Relaxed crystal structures

Pb8Zr5Ti3O24 (Pm), relaxed in HSE06:
{"group": "Pm", "cell": {"a": 8.146, "b": 8.078, "c": 8.469, "beta": 91.06}, "sites": [["Pb", "2c", 0, 0.2498, 0], ["Pb", "2c", 0.0357, 0.2503, 0.5286], ["Pb", "2c", 0.4885, 0.2476, 0.5112], ["Pb", "2c", 0.5157, 0.2612, 0.0209], ["Zr", "1a", 0.2803, 0, 0.2303], ["Zr", "1a", 0.774, 0, 0.7295], ["Zr", "1a", 0.7826, 0, 0.2399], ["Zr", "1b", 0.7743, 0.5, 0.7285], ["Zr", "1b", 0.7854, 0.5, 0.2417], ["Ti", "1a", 0.2813, 0, 0.7468], ["Ti", "1b", 0.2752, 0.5, 0.2402], ["Ti", "1b", 0.2816, 0.5, 0.7494], ["O", "1a", 0.0357, 0, 0.2092], ["O", "1a", 0.0544, 0, 0.6968], ["O", "1a", 0.2802, 0, 0.954], ["O", "1a", 0.3059, 0, 0.4643], ["O", "1a", 0.525, 0, 0.7139], ["O", "1a", 0.5349, 0, 0.1864], ["O", "1a", 0.7841, 0, 0.4732], ["O", "1a", 0.8119, 0, 0.9644], ["O", "1b", 0.0483, 0.5, 0.2139], ["O", "1b", 0.0544, 0.5, 0.6978], ["O", "1b", 0.2865, 0.5, 0.9539], ["O", "1b", 0.3005, 0.5, 0.4494], ["O", "1b", 0.5246, 0.5, 0.7111], ["O", "1b", 0.533, 0.5, 0.1928], ["O", "1b", 0.7899, 0.5, 0.4739], ["O", "1b", 0.8081, 0.5, 0.966], ["O", "2c", 0.2877, 0.251, 0.7033], ["O", "2c", 0.3009, 0.2596, 0.2056], ["O", "2c", 0.7876, 0.2511, 0.1936], ["O", "2c", 0.8165, 0.2502, 0.7149]]}

PbHfO3 (R-3), relaxed in HSE06:
{"group": "R-3", "cell": {"a": 5.486, "c": 22.506}, "sites": [["Pb", "6c", 0, 0, 0.4013], ["Hf", "6c", 0, 0, 0.1666], ["O", "18f", 0.3332, 0.0238, 0.2159]]}

PbThO3 (P4/nmm), relaxed in HSE06:
{"group": "P4/nmm", "origin": 1, "cell": {"a": 3.972, "c": 11.179}, "sites": [["Th", "2c", 0, 0.5, 0.1243], ["Pb", "2c", 0, 0.5, 0.6464], ["O", "2a", 0, 0, 0], ["O", "4f", 0, 0, 0.248]]}

CsPbF3 (R-3), relaxed in HSE06:
{"group": "R-3", "cell": {"a": 6.98, "c": 17.818}, "sites": [["Cs", "6c", 0, 0, 0.373], ["Pb", "6c", 0, 0, 0.1495], ["F", "18f", 0.2546, 0.0088, 0.23]]}

Cs3Pb4CuF12 (I-42m), relaxed in HSE06:
{"group": "I-42m", "cell": {"a": 8.979, "c": 11.708}, "sites": [["Cs", "2a", 0, 0, 0], ["Cs", "4c", 0, 0.5, 0], ["Pb", "8i", 0.2419, 0.2419, 0.2506], ["Cu", "2b", 0, 0, 0.5], ["F", "8i", 0.1495, 0.1495, 0.4124], ["F", "16j", 0.0194, 0.2662, 0.8291]]}

Cs3Pb4CuF12 (Immm), relaxed in HSE06:
{"group": "Immm", "cell": {"a": 6.678, "b": 6.878, "c": 18.351}, "sites": [["Cs", "2a", 0, 0, 0], ["Cs", "4i", 0, 0, 0.2539], ["Pb", "4j", 0.5, 0, 0.1226], ["Pb", "4j", 0.5, 0, 0.3794], ["Cu", "2c", 0.5, 0.5, 0], ["F", "4f", 0.2261, 0.5, 0], ["F", "4j", 0.5, 0, 0.2428], ["F", "16o", 0.2381, 0.232, 0.1375]]}

Cs3Pb4CuF12 (P2/m), relaxed in PBE0:
{"group": "P2/m", "cell": {"a": 4.865, "b": 9.894, "c": 9.528, "beta": 91.33}, "sites": [["Cs", "1a", 0, 0, 0], ["Cs", "1b", 0, 0.5, 0], ["Cs", "1c", 0, 0, 0.5], ["Pb", "4o", 0.4915, 0.2374, 0.7488], ["Cu", "1h", 0.5, 0.5, 0.5], ["F", "2j", 0.5, 0.2936, 0], ["F", "2l", 0.5, 0.1839, 0.5], ["F", "2m", 0.4872, 0, 0.7907], ["F", "2n", 0.4514, 0.5, 0.3095], ["F", "4o", 0.0355, 0.2144, 0.2317]]}

CsPbF3 (Cmcm), relaxed in HSE06:
{"group": "Cmcm", "cell": {"a": 4.769, "b": 42.61, "c": 4.78}, "sites": [["Cs", "4c", 0, 0.402, 0.25], ["Cs", "4c", 0, 0.2852, 0.25], ["Pb", "4c", 0, 0.044, 0.25], ["Pb", "4c", 0, 0.162, 0.25], ["F", "4c", 0, 0.9467, 0.25], ["F", "4c", 0, 0.554, 0.25], ["F", "4c", 0, 0.0955, 0.25], ["F", "4c", 0, 0.831, 0.25], ["F", "4c", 0, 0.6691, 0.25], ["F", "4c", 0, 0.2153, 0.25]]}

Cs2SrPbF6 (Cmcm), no spin, relaxed in HSE06:
{"group": "Cmcm", "cell": {"a": 4.794, "b": 40.546, "c": 4.815}, "sites": [["Cs", "4c", 0, 0.4046, 0.25], ["Cs", "4c", 0, 0.2878, 0.25], ["Sr", "4c", 0, 0.0361, 0.25], ["Pb", "4c", 0, 0.1578, 0.25], ["F", "4c", 0, 0.9745, 0.25], ["F", "4c", 0, 0.5457, 0.25], ["F", "4c", 0, 0.0945, 0.25], ["F", "4c", 0, 0.8405, 0.25], ["F", "4c", 0, 0.6617, 0.25], ["F", "4c", 0, 0.216, 0.25]]}

CsTlSrPbF6 (Cmcm), relaxed in PBE0:
{"group": "Cmcm", "cell": {"a": 4.769, "b": 41.275, "c": 4.706}, "sites": [["Tl", "4c", 0, 0.4077, 0.25], ["Cs", "4c", 0, 0.2864, 0.25], ["Sr", "4c", 0, 0.0367, 0.25], ["Pb", "4c", 0, 0.1586, 0.25], ["F", "4c", 0, 0.9758, 0.25], ["F", "4c", 0, 0.5483, 0.25], ["F", "4c", 0, 0.0931, 0.25], ["F", "4c", 0, 0.8341, 0.25], ["F", "4c", 0, 0.6643, 0.25], ["F", "4c", 0, 0.2144, 0.25]]}

Cs2RbPb4CuF12 (C2/m), relaxed in PBE0:
{"group": "C2/m", "cell": {"a": 18.813, "b": 6.632, "c": 6.906, "beta": 105.97}, "sites": [["Cs", "4i", 0.2529, 0, 0.2347], ["Rb", "2a", 0, 0, 0], ["Pb", "4i", 0.1203, 0, 0.6391], ["Pb", "4i", 0.38, 0, 0.8346], ["Cu", "2d", 0, 0.5, 0.5], ["F", "4h", 0, 0.2242, 0.5], ["F", "4i", 0.2587, 0, 0.7897], ["F", "8j", 0.1206, 0.2366, 0.9299], ["F", "8j", 0.1498, 0.2404, 0.4153]]}

Cs4TlPb2BiF12 (R-3), relaxed in PBE0:
{"group": "R-3", "cell": {"a": 7.014, "c": 33.031}, "sites": [["Tl", "3a", 0, 0, 0], ["Bi", "3b", 0, 0, 0.5], ["Pb", "6c", 0, 0, 0.2464], ["Cs", "6c", 0, 0, 0.1161], ["Cs", "6c", 0, 0, 0.3698], ["F", "18f", 0.3736, 0.2461, 0.0461], ["F", "18f", 0.0443, 0.4422, 0.1267]]}

Cs4TlPb2BiF12 (P21/m), relaxed in HSE06:
{"group": "P2_1/m", "cell": {"a": 14.06, "b": 9.543, "c": 7.105, "beta": 90.51}, "sites": [["Tl", "2a", 0, 0, 0], ["Bi", "2b", 0.5, 0, 0], ["Pb", "4f", 0.2548, -0.0008, 0.5073], ["Cs", "2e", 0.0104, 0.25, 0.4914], ["Cs", "2e", 0.5114, 0.25, 0.5092], ["Cs", "2e", 0.2258, 0.25, -0.0145], ["Cs", "2e", 0.7811, 0.25, -0.0113], ["F", "4f", 0.1577, 0.0209, 0.2586], ["F", "4f", 0.1322, 0.9541, 0.692], ["F", "4f", 0.429, 0.0153, 0.2795], ["F", "4f", 0.3587, 0.9859, 0.8546], ["F", "2e", 1.0163, 0.25, 0.8926], ["F", "2e", 0.496, 0.25, 0.9721], ["F", "2e", 0.2315, 0.25, 0.5574], ["F", "2e", 0.7326, 0.25, 0.5632]]}

Cs4TlPb2BiF12 (P-1), relaxed in PBE0:
{"group": "P-1", "cell": {"a": 6.922, "b": 9.689, "c": 6.919, "alpha": 90.54, "beta": 90.3, "gamma": 89.96}, "sites": [["Tl", "1a", 0, 0, 0], ["Bi", "1f", 0.5, 0, 0.5], ["Pb", "1c", 0, 0.5, 0], ["Pb", "1h", 0.5, 0.5, 0.5], ["Cs", "2i", 0.0133, 0.254, 0.5008], ["Cs", "2i", 0.5226, 0.2549, -0.0036], ["F", "2i", 0.3411, 0.0273, 0.2192], ["F", "2i", 0.7818, 0.0131, 0.3417], ["F", "2i", 0.2681, 0.4601, 0.2385], ["F", "2i", 0.7607, 0.4811, 0.2672], ["F", "2i", 0.953, 0.2627, 0.9248], ["F", "2i", 0.5022, 0.2382, 0.5419]]}

Cs4TlPb2SbF12 (R-3), relaxed in HSE06:
{"group": "R-3", "cell": {"a": 7.009, "c": 64.787}, "sites": [["Tl", "3a", 0, 0, 0], ["Tl", "3b", 0, 0, 0.5], ["Sb", "6c", 0, 0, 0.25], ["Pb", "6c", 0, 0, 0.3792], ["Pb", "6c", 0, 0, 0.1228], ["Cs", "6c", 0, 0, 0.3178], ["Cs", "6c", 0, 0, 0.0589], ["Cs", "6c", 0, 0, 0.4393], ["Cs", "6c", 0, 0, 0.1858], ["F", "18f", 0.6347, 0.7409, 0.0245], ["F", "18f", 0.0176, 0.6006, 0.0712], ["F", "18f", 0.4214, 0.1493, 0.1037], ["F", "18f", 0.7139, 0.9062, 0.1435]]}
